Relaxed structures from a DFT study of the (011) twin boundary in monoclinic HfO2

They can include metastable forms and reference structures, such as a clean host or a free molecule. Learned potentials proposed many of the starting structures, and made any amorphous part.

One form of the boundary (36 Hf and 72 O atoms), relaxed in r2SCAN:
108
Lattice="5.1134 0 0 0.8713 7.3571 0 0.5139 -0.0982 33.0558" pbc="T T T"
O 3.411 4.868 0.197
Hf 4.649 6.418 0.621
O 4.883 1.012 0.837
Hf 4.214 3.033 0.925
O 0.663 4.497 1.034
O 2.142 0.175 1.2
O 2.961 3.387 2.49
O 5.316 6.458 2.647
Hf 0.897 0.549 2.757
O 5.338 2.57 2.83
Hf 1.331 4.531 3.057
O 2.58 6.07 3.449
O 2.482 1.098 3.971
Hf 3.775 2.655 4.296
O 4.888 4.583 4.473
Hf 4.197 6.591 4.618
O 4.864 0.744 4.697
O 2.178 3.811 4.904
O 2.852 6.725 6.159
O 4.488 2.784 6.343
Hf 0.944 4.158 6.463
O 5.322 6.112 6.463
Hf 0.476 0.746 6.692
O 1.743 2.316 7.125
O 3.85 0.752 7.818
O 2.385 4.622 7.964
Hf 3.765 6.276 7.998
Hf 3.485 2.728 8.26
O 1.259 0.147 8.461
O 4.95 4.439 8.477
O 4.641 2.001 9.835
O 2.235 2.756 10.017
Hf 1.392 4.705 10.008
O 3.107 6.015 10.065
Hf 1.003 0.716 10.391
O 5.711 6.518 10.661
O 5.002 4.156 11.295
Hf 3.717 2.618 11.624
O 2.593 0.688 11.802
Hf 4.109 5.967 11.928
O 2.558 4.485 12.034
O 5.306 1.445 12.227
O 5.395 5.608 13.489
O 3.041 2.563 13.664
Hf 1.473 1.113 13.766
O 3.02 6.447 13.811
Hf 1.903 4.487 14.065
O 0.676 2.942 14.512
O 4.944 0.564 14.875
Hf 4.588 6.369 15.298
O 3.479 4.42 15.53
Hf 4.136 2.384 15.616
O 2.573 0.919 15.718
O 1.125 5.289 15.882
O 5.374 1.97 17.174
O 3.925 6.34 17.337
Hf 2.362 4.875 17.44
O 3.019 2.839 17.526
Hf 1.911 0.89 17.758
O 1.555 6.695 18.181
O 5.823 4.317 18.544
Hf 4.596 2.772 18.991
O 3.479 0.812 19.244
Hf 5.025 6.146 19.29
O 3.457 4.696 19.392
O 1.103 1.651 19.567
O 1.192 5.814 20.828
O 3.941 2.773 21.022
Hf 2.39 1.292 21.128
O 3.906 6.571 21.254
Hf 2.782 4.641 21.432
O 1.497 3.103 21.761
O 0.787 0.741 22.395
Hf 5.496 6.542 22.665
O 3.392 1.244 22.991
Hf 5.107 2.554 23.048
O 4.264 4.503 23.039
O 1.857 5.258 23.221
O 1.549 2.82 24.578
O 5.24 7.112 24.595
Hf 3.014 4.531 24.796
Hf 2.734 0.982 25.058
O 4.113 2.637 25.092
O 2.648 6.507 25.238
O 4.755 4.943 25.931
Hf 6.023 6.512 26.364
O 1.177 1.147 26.593
Hf 5.554 3.101 26.592
O 2.01 4.474 26.713
O 3.646 0.534 26.896
O 4.321 3.448 28.151
Hf 2.302 0.668 28.438
O 1.635 6.515 28.359
O 1.611 2.676 28.583
Hf 2.724 4.604 28.759
O 4.017 6.161 29.085
O 3.919 1.189 29.607
Hf 5.167 2.728 29.998
O 1.16 4.688 30.226
Hf 5.601 6.71 30.298
O 1.182 0.801 30.409
O 3.538 3.872 30.566
O 4.356 7.084 31.855
O 5.835 2.762 32.022
Hf 2.285 4.226 32.13
O 1.615 6.247 32.219
Hf 1.85 0.841 32.434
O 3.087 2.391 32.858

One form of the boundary (36 Hf and 72 O atoms), relaxed in r2SCAN:
108
Lattice="5.1134 0 0 0.8713 7.3571 0 -0.0218 0.1695 32.8333" pbc="T T T"
O 0.969 5.549 0.64
O 2.31 0.964 0.826
Hf 3.877 2.449 0.935
O 3.24 4.494 0.95
Hf 4.321 6.435 1.2
O 0.53 3.006 1.83
O 4.586 0.65 1.895
Hf 1.674 4.6 2.442
O 2.752 6.56 2.712
Hf 1.214 1.239 2.804
O 2.816 2.733 2.87
O 4.998 5.427 2.949
O 5.225 1.906 4.393
O 2.313 4.65 4.499
Hf 3.924 6.19 4.512
O 2.41 0.866 4.663
Hf 3.449 2.792 4.9
O 5.791 6.736 5.174
O 4.595 4.43 5.551
Hf 0.791 0.873 6.209
O 1.904 2.9 6.413
Hf 1.213 5.008 6.392
O 2.958 6.416 6.436
O 4.281 1.963 6.754
O 5.699 6.739 7.64
Hf 3.154 2.744 8.19
O 2.349 4.664 8.197
O 1.944 0.947 8.288
Hf 3.824 6.304 8.26
O 4.843 4.438 8.422
O 4.294 1.931 9.666
Hf 1.122 4.808 9.943
O 2.66 6.318 10.024
O 1.9 2.843 10.079
Hf 0.81 0.863 10.183
O 5.283 6.638 10.398
O 4.664 4.255 11.176
Hf 3.447 2.687 11.533
O 2.336 0.794 11.741
Hf 3.834 6.099 11.846
O 5.077 1.521 12.046
O 2.278 4.655 11.951
O 5.134 5.757 13.372
O 2.774 2.688 13.547
Hf 1.202 1.233 13.634
O 2.749 6.575 13.739
Hf 1.634 4.617 13.956
O 0.393 3.068 14.356
O 4.676 0.694 14.759
Hf 4.317 6.505 15.196
O 3.208 4.545 15.416
Hf 3.875 2.519 15.501
O 2.313 1.061 15.61
O 0.841 5.401 15.779
O 5.122 2.126 17.054
O 3.65 6.466 17.223
Hf 2.088 5.008 17.332
O 2.755 2.981 17.417
Hf 1.646 1.022 17.637
O 1.287 6.832 18.075
O 5.57 4.459 18.477
Hf 4.328 2.91 18.877
O 3.214 0.952 19.095
Hf 4.761 6.293 19.2
O 3.189 4.839 19.287
O 0.829 1.77 19.462
O 0.885 6.006 20.788
O 3.685 2.872 20.882
Hf 2.128 1.428 20.987
O 3.627 6.733 21.092
Hf 2.516 4.839 21.3
O 1.299 3.272 21.657
O 0.68 0.889 22.435
Hf 5.153 6.663 22.651
O 3.302 1.209 22.809
O 4.063 4.684 22.754
Hf 4.841 2.718 22.89
O 1.669 5.595 23.167
O 1.12 3.088 24.411
O 4.019 6.58 24.545
Hf 2.139 1.223 24.573
O 3.614 2.863 24.637
Hf 2.809 4.783 24.643
O 0.264 0.788 25.193
O 1.682 5.564 26.08
O 3.005 1.111 26.397
Hf 4.75 2.518 26.441
O 4.059 4.627 26.42
Hf 5.172 6.653 26.624
O 1.368 3.097 27.283
O 0.172 0.79 27.659
Hf 2.514 4.735 27.934
O 3.553 6.661 28.17
Hf 2.039 1.336 28.321
O 3.65 2.877 28.335
O 0.738 5.62 28.44
O 0.965 2.099 29.884
O 3.147 4.794 29.963
Hf 4.749 6.287 30.03
O 3.211 0.967 30.121
Hf 4.289 2.926 30.391
O 1.377 6.877 30.938
O 5.433 4.521 31.004
Hf 1.642 1.092 31.634
O 2.723 3.033 31.884
Hf 2.086 5.077 31.898
O 3.653 6.562 32.008
O 4.994 1.978 32.193

One form of the boundary (72 Hf and 144 O atoms), relaxed in r2SCAN:
216
Lattice="5.1134 0 0 1.7426 14.7142 0 0.0585 -0.1229 32.8099" pbc="T T T"
O 3.398 5.31 0.633
O 4.3 12.694 0.638
O 4.874 0.97 0.806
O 5.757 8.338 0.811
Hf 1.318 2.423 0.924
Hf 2.208 9.799 0.914
O 0.654 4.46 0.999
O 1.545 11.822 0.994
Hf 1.77 6.423 1.219
Hf 2.638 13.778 1.215
O 2.116 0.605 1.691
O 3.006 7.972 1.653
O 2.945 2.981 2.066
O 3.849 10.345 2.051
Hf 4.188 4.523 2.449
Hf 5.09 11.905 2.457
O 5.31 6.494 2.669
O 6.191 13.849 2.687
Hf 3.751 1.145 2.83
Hf 4.65 8.518 2.77
O 5.322 2.605 2.863
O 6.223 9.983 2.876
O 2.586 5.689 3.038
O 3.446 12.98 3.038
O 2.537 1.464 4.398
O 3.382 8.799 4.358
O 4.816 4.582 4.457
Hf 1.269 6.02 4.55
O 5.755 11.939 4.488
Hf 2.198 13.405 4.577
O 4.91 0.704 4.704
O 5.767 8.08 4.658
Hf 0.886 2.594 4.876
Hf 1.781 9.996 4.891
O 2.096 4.204 5.211
O 2.996 11.538 5.363
O 3.766 13.893 5.841
O 2.698 6.575 6.043
Hf 4.216 8.124 6.177
O 5.308 10.079 6.313
Hf 3.321 0.779 6.392
O 4.449 2.783 6.356
Hf 3.678 4.718 6.425
O 5.202 6.239 6.365
Hf 4.685 12.107 6.464
O 6.239 13.609 6.475
O 1.733 1.964 6.704
O 2.629 9.237 6.778
O 2.258 4.363 7.969
Hf 1.258 6.197 8.142
O 5.296 8.169 8.126
O 4.682 0.952 8.174
Hf 0.66 2.76 8.213
O 4.865 4.627 8.215
Hf 1.365 9.851 8.218
O 5.971 11.812 8.18
O 3.48 12.052 8.183
Hf 2.306 13.752 8.152
O 4.163 14.637 8.244
O 3.097 6.643 8.842
O 2.597 9.222 9.649
O 1.771 2.006 9.674
O 6.346 13.648 9.877
O 4.476 2.853 10.008
O 5.519 6.317 9.99
O 5.312 10.099 10.031
Hf 4.72 12.146 9.952
Hf 3.38 0.837 10.056
Hf 3.78 4.922 10.053
Hf 4.19 8.096 10.231
O 3.954 13.953 10.753
O 2.059 4.338 10.912
O 2.972 11.625 10.906
O 3.25 6.627 11.292
Hf 0.913 2.686 11.506
Hf 1.798 10.041 11.511
O 4.976 0.757 11.672
O 5.847 8.115 11.77
Hf 2.248 13.435 11.808
O 4.884 4.559 11.94
Hf 1.369 6.093 11.924
O 5.775 11.939 11.881
O 2.644 1.68 12
O 3.535 9.124 12.025
O 3.416 12.852 13.368
O 5.394 2.621 13.541
O 2.463 5.356 13.487
O 6.259 10.016 13.527
Hf 3.799 1.156 13.582
Hf 4.67 8.512 13.609
O 5.325 6.473 13.728
O 6.214 13.847 13.663
Hf 5.125 11.893 13.944
Hf 4.251 4.51 13.982
O 3.089 2.925 14.532
O 2.937 7.932 14.545
O 3.95 10.313 14.506
O 2.094 0.58 14.58
Hf 1.795 6.362 15.215
Hf 2.657 13.739 15.178
O 1.589 11.802 15.411
Hf 1.353 2.367 15.488
O 0.701 4.404 15.472
Hf 2.216 9.751 15.458
O 4.9 0.897 15.591
O 5.764 8.27 15.577
O 4.392 12.785 15.742
O 3.535 5.44 15.788
O 3.38 9.151 17.022
O 2.522 1.807 17.068
O 1.15 6.322 17.233
O 2.015 13.695 17.219
O 6.213 10.188 17.338
Hf 5.561 12.224 17.322
O 5.326 2.789 17.399
Hf 4.698 4.84 17.352
Hf 4.258 0.852 17.632
Hf 5.119 8.229 17.595
O 4.82 14.011 18.23
O 2.964 4.278 18.304
O 3.978 6.66 18.265
O 3.825 11.666 18.278
Hf 2.664 10.081 18.828
Hf 1.79 2.698 18.866
O 0.701 0.744 19.147
O 1.59 8.118 19.082
Hf 2.244 6.08 19.201
Hf 3.115 13.435 19.228
O 0.655 4.576 19.283
O 4.452 9.235 19.323
O 1.521 11.97 19.269
O 3.499 1.739 19.442
O 3.38 5.468 20.785
O 4.27 12.911 20.81
O 1.14 2.653 20.928
Hf 5.545 8.499 20.886
O 2.03 10.032 20.87
Hf 4.667 1.156 21.002
O 1.068 6.476 21.04
O 1.939 13.835 21.138
Hf 5.117 4.55 21.299
Hf 6.002 11.905 21.304
O 3.664 7.964 21.518
O 3.943 2.966 21.903
O 4.856 10.253 21.898
O 2.961 0.639 22.056
Hf 2.725 6.495 22.579
O 1.602 4.493 22.779
O 1.396 8.274 22.82
Hf 3.135 9.669 22.757
O 2.439 11.738 22.802
Hf 3.535 13.755 22.754
O 0.568 0.944 22.933
Hf 2.194 2.446 22.858
O 5.143 12.585 23.136
O 4.318 5.369 23.16
O 3.818 7.948 23.968
O 2.752 -0.046 24.566
O 3.435 2.54 24.627
O 0.943 2.779 24.63
Hf 5.55 4.741 24.592
O 2.049 9.965 24.594
Hf 6.255 11.831 24.597
O 2.232 13.639 24.635
Hf 4.608 0.839 24.658
O 1.619 6.422 24.684
Hf 5.657 8.395 24.668
O 4.656 10.228 24.841
O 4.286 5.355 26.032
O 5.182 12.627 26.106
O 0.675 0.982 26.335
Hf 2.23 2.485 26.346
O 1.712 8.353 26.445
Hf 3.237 9.874 26.385
Hf 3.594 13.812 26.418
O 1.606 4.512 26.497
O 2.465 11.808 26.454
Hf 2.698 6.467 26.633
O 4.217 8.016 26.767
O 3.149 0.699 26.969
O 3.919 3.053 27.447
O 4.819 10.388 27.599
Hf 5.134 4.595 27.919
Hf 6.028 11.998 27.934
O 2.004 13.887 28.106
Hf 4.717 1.186 28.233
O 1.147 6.512 28.152
O 1.16 2.653 28.322
Hf 5.646 8.571 28.26
O 2.098 10.009 28.353
O 4.378 13.127 28.412
O 3.532 5.792 28.452
O 3.469 1.611 29.772
O 4.329 8.903 29.772
O 0.691 4.608 29.933
O 1.593 11.987 29.947
Hf 2.265 6.074 30.04
Hf 3.163 13.447 29.98
O 0.724 0.742 30.123
O 1.605 8.097 30.141
Hf 1.824 2.686 30.353
Hf 2.727 10.069 30.361
O 3.97 11.61 30.744
O 3.066 4.246 30.759
O 4.799 13.987 31.119
O 3.909 6.62 31.157
Hf 4.277 0.813 31.595
Hf 5.145 8.169 31.591
O 5.369 2.77 31.815
O 6.26 10.131 31.811
Hf 4.707 4.792 31.896
Hf 5.597 12.169 31.885
O 1.158 6.254 31.999
O 2.04 13.621 32.004
O 2.614 1.898 32.172
O 3.517 9.282 32.177

One form of the boundary (36 Hf and 72 O atoms), relaxed in r2SCAN:
108
Lattice="5.1134 0 0 0.8713 7.3571 0 0.0212 -0.1697 32.8341" pbc="T T T"
O 3.409 5.316 0.637
O 4.881 0.976 0.807
Hf 1.329 2.434 0.915
O 0.662 4.46 1.001
Hf 1.771 6.42 1.22
O 2.13 0.609 1.658
O 2.961 2.983 2.061
Hf 4.202 4.532 2.46
O 5.317 6.49 2.678
Hf 3.769 1.148 2.783
O 5.342 2.603 2.87
O 2.588 5.672 3.045
O 2.532 1.436 4.371
O 4.846 4.57 4.466
Hf 1.289 6.014 4.571
O 4.903 0.709 4.676
Hf 0.901 2.602 4.884
O 2.119 4.17 5.24
O 2.738 6.553 6.018
Hf 3.378 0.778 6.234
O 4.467 2.758 6.338
O 5.229 6.233 6.393
Hf 3.69 4.723 6.473
O 1.748 1.846 6.751
O 2.296 4.353 7.994
O 4.511 0.862 8.13
Hf 0.608 2.659 8.226
O 4.916 4.579 8.221
Hf 1.277 6.219 8.158
O 3.152 6.654 8.778
O 1.735 1.878 9.663
O 4.471 2.815 10.004
Hf 3.781 4.924 10.025
O 5.525 6.331 9.981
Hf 3.358 0.789 10.208
O 2.049 4.345 10.866
O 3.245 6.652 11.244
Hf 0.903 2.707 11.517
O 4.977 0.781 11.754
O 4.88 4.565 11.919
Hf 1.378 6.106 11.905
O 2.679 1.822 12.024
O 5.383 2.648 13.547
O 2.452 5.342 13.468
Hf 3.781 1.154 13.613
O 5.319 6.475 13.705
Hf 4.241 4.516 13.975
O 2.04 0.565 14.522
O 3.097 2.921 14.588
Hf 1.775 6.35 15.218
Hf 1.331 2.364 15.482
O 0.694 4.409 15.467
O 4.877 0.88 15.591
O 3.536 5.464 15.777
O 2.47 1.724 17.058
O 1.128 6.308 17.243
O 5.312 2.778 17.367
Hf 4.675 4.823 17.353
Hf 4.231 0.838 17.617
O 2.909 4.267 18.246
O 3.966 6.623 18.312
Hf 1.765 2.672 18.859
O 0.687 0.712 19.129
Hf 2.225 6.033 19.221
O 0.623 4.539 19.287
O 3.554 1.845 19.366
O 3.327 5.366 20.81
Hf 4.628 1.082 20.929
O 1.126 2.622 20.915
O 1.029 6.406 21.08
Hf 5.103 4.481 21.317
O 2.761 0.536 21.591
O 3.957 2.843 21.968
Hf 2.648 6.399 22.626
Hf 2.225 2.264 22.809
O 1.535 4.372 22.83
O 0.481 0.857 22.853
O 4.271 5.309 23.171
O 2.854 0.534 24.057
O 1.09 2.609 24.613
Hf 5.398 4.529 24.608
Hf 4.729 0.969 24.677
O 1.495 6.325 24.705
O 3.71 2.834 24.84
O 4.258 5.341 26.084
O 0.777 0.954 26.441
Hf 2.316 2.464 26.361
O 1.539 4.43 26.497
Hf 2.628 6.409 26.6
O 3.268 0.635 26.816
O 3.887 3.018 27.595
Hf 5.105 4.585 27.951
O 1.103 6.479 28.158
Hf 4.717 1.174 28.263
O 1.16 2.617 28.368
O 3.474 5.752 28.463
O 3.418 1.515 29.789
O 0.664 4.584 29.964
Hf 2.236 6.039 30.051
O 0.689 0.697 30.156
Hf 1.804 2.655 30.374
O 3.045 4.205 30.773
O 3.875 6.578 31.176
Hf 4.235 0.768 31.614
O 5.344 2.727 31.833
Hf 4.677 4.754 31.919
O 1.125 6.211 32.028
O 2.597 1.872 32.197

One form of the boundary (72 Hf and 144 O atoms), relaxed in r2SCAN:
216
Lattice="10.2269 0 0 0.8713 7.3571 0 0.1011 -0.1183 32.7916" pbc="T T T"
O 3.408 5.329 0.631
O 8.529 5.312 0.637
O 4.885 0.98 0.805
O 9.99 0.972 0.812
Hf 1.32 2.429 0.917
Hf 6.449 2.436 0.922
O 0.666 4.462 1
O 5.775 4.462 0.995
Hf 1.762 6.428 1.22
Hf 6.888 6.415 1.214
O 2.135 0.61 1.648
O 7.229 0.607 1.696
O 2.959 2.989 2.05
O 8.074 2.977 2.075
Hf 4.197 4.543 2.451
Hf 9.322 4.525 2.456
O 5.317 6.494 2.663
O 10.423 6.492 2.689
Hf 8.867 1.145 2.836
Hf 3.777 1.159 2.764
O 5.339 2.627 2.865
O 10.451 2.601 2.874
O 7.69 5.635 3.032
O 2.583 5.676 3.046
O 2.52 1.435 4.344
O 7.649 1.455 4.421
O 4.847 4.595 4.469
O 9.953 4.567 4.47
Hf 6.416 6.028 4.547
O 4.91 0.718 4.646
Hf 1.282 6.034 4.574
O 10.017 0.711 4.71
Hf 0.88 2.599 4.887
Hf 6.032 2.627 4.879
O 2.104 4.182 5.268
O 7.216 4.204 5.312
O 7.886 6.553 5.917
O 2.766 6.557 6.011
Hf 3.375 0.787 6.17
O 4.438 2.741 6.293
Hf 8.421 0.759 6.407
O 9.586 2.771 6.379
Hf 3.731 4.731 6.444
O 10.371 6.219 6.404
O 5.277 6.277 6.407
Hf 8.858 4.734 6.461
O 1.782 1.871 6.722
O 6.849 1.979 6.759
O 2.39 4.341 8.026
O 4.457 0.893 8.138
O 9.809 0.872 8.133
Hf 1.313 6.224 8.147
Hf 6.497 6.346 8.098
Hf 5.616 2.607 8.226
Hf 0.713 2.681 8.208
O 4.998 4.549 8.157
O 7.614 4.626 8.179
O 10.115 4.581 8.218
O 8.366 7.212 8.305
O 3.185 6.649 8.772
O 6.867 1.987 9.645
O 1.783 1.88 9.67
O 5.575 6.31 9.907
O 10.606 6.318 9.948
O 4.46 2.814 10.02
O 9.619 2.793 9.992
Hf 8.947 4.817 10.012
Hf 3.805 4.918 9.954
Hf 8.487 0.815 10.088
Hf 3.379 0.765 10.2
O 2.071 4.348 10.835
O 8.24 6.605 10.864
O 7.247 4.271 10.974
O 3.284 6.631 11.22
Hf 0.954 2.693 11.508
Hf 6.04 2.689 11.497
O 4.99 0.754 11.726
O 10.127 0.778 11.711
O 4.913 4.573 11.89
O 10.026 4.57 11.903
Hf 1.409 6.11 11.869
Hf 6.494 6.07 11.852
O 7.777 1.677 11.983
O 2.702 1.802 12.024
O 2.482 5.361 13.441
O 7.674 5.487 13.403
O 5.411 2.645 13.528
O 10.529 2.648 13.527
Hf 3.824 1.152 13.6
Hf 8.932 1.17 13.577
O 5.352 6.471 13.692
O 10.469 6.498 13.676
Hf 4.267 4.52 13.949
Hf 9.393 4.535 13.954
O 2.091 0.57 14.534
O 3.122 2.929 14.546
O 8.208 2.961 14.486
O 7.22 0.595 14.562
Hf 1.809 6.366 15.193
Hf 6.929 6.383 15.183
O 0.724 4.426 15.438
O 5.851 4.431 15.43
Hf 1.372 2.381 15.463
Hf 6.482 2.388 15.466
O 4.917 0.903 15.573
O 10.03 0.909 15.575
O 3.549 5.435 15.756
O 8.668 5.449 15.754
O 2.532 1.79 17.037
O 7.65 1.804 17.036
O 1.169 6.33 17.216
O 6.282 6.336 17.219
Hf 4.717 4.851 17.326
Hf 9.827 4.858 17.328
O 5.349 2.808 17.361
O 10.475 2.813 17.354
Hf 4.271 0.856 17.608
Hf 9.391 0.873 17.599
O 8.077 4.31 18.246
O 3.979 6.644 18.229
O 2.992 4.278 18.305
O 9.108 6.669 18.258
Hf 1.806 2.703 18.838
Hf 6.932 2.719 18.843
O 0.73 0.741 19.115
O 5.847 0.767 19.1
Hf 2.267 6.068 19.215
Hf 7.376 6.087 19.191
O 0.67 4.591 19.265
O 5.788 4.594 19.264
O 3.526 1.752 19.388
O 8.718 1.878 19.351
O 8.497 5.437 20.767
O 3.422 5.562 20.808
Hf 9.79 1.128 20.923
Hf 4.706 1.169 20.939
O 1.174 2.669 20.888
O 6.286 2.666 20.902
O 1.072 6.461 21.08
O 6.21 6.485 21.066
Hf 5.159 4.549 21.295
Hf 10.245 4.545 21.283
O 7.916 0.608 21.572
O 3.953 2.968 21.817
O 2.959 0.634 21.927
O 9.128 2.89 21.957
Hf 7.82 6.474 22.592
Hf 2.712 6.424 22.703
O 0.594 0.921 22.843
Hf 7.395 2.321 22.838
Hf 2.252 2.422 22.78
O 1.58 4.446 22.8
O 6.739 4.425 22.772
O 5.624 0.929 22.884
O 4.332 5.252 23.147
O 9.416 5.359 23.122
O 8.015 0.59 24.019
O 2.834 0.027 24.487
Hf 9.886 1.015 24.645
O 3.585 2.612 24.613
O 1.084 2.658 24.574
O 6.201 2.69 24.635
Hf 5.583 4.632 24.565
Hf 10.487 4.558 24.584
Hf 4.702 0.893 24.694
O 6.742 6.346 24.653
O 1.39 6.367 24.658
O 8.809 2.898 24.766
O 4.35 5.26 26.033
O 9.417 5.368 26.069
Hf 2.341 2.505 26.33
Hf 7.468 2.508 26.347
O 0.828 1.02 26.388
O 5.923 0.962 26.384
O 1.613 4.468 26.412
Hf 2.778 6.48 26.385
O 6.761 4.497 26.498
Hf 7.824 6.452 26.622
O 8.433 0.682 26.78
O 3.313 0.685 26.875
O 3.983 3.035 27.48
O 9.096 3.057 27.524
Hf 5.168 4.612 27.913
Hf 10.319 4.64 27.905
O 1.182 6.527 28.082
O 6.289 6.52 28.145
Hf 4.783 1.211 28.245
Hf 9.917 1.205 28.218
O 6.353 2.644 28.322
O 1.247 2.672 28.322
O 3.55 5.784 28.37
O 8.679 5.804 28.447
O 8.616 1.563 29.745
O 3.509 1.604 29.76
O 0.748 4.638 29.918
O 5.861 4.612 29.927
Hf 2.332 6.093 29.955
Hf 7.422 6.08 30.028
O 0.777 0.747 30.102
O 5.882 0.745 30.129
Hf 1.877 2.714 30.336
Hf 7.002 2.696 30.341
O 8.24 4.25 30.741
O 3.125 4.262 30.716
O 3.97 6.632 31.096
O 9.065 6.629 31.144
Hf 4.312 0.824 31.578
Hf 9.437 0.811 31.572
O 5.425 2.777 31.797
O 10.533 2.777 31.792
Hf 4.751 4.803 31.87
Hf 9.88 4.81 31.875
O 1.209 6.267 31.98
O 6.315 6.259 31.987
O 2.671 1.926 32.154
O 7.791 1.91 32.16
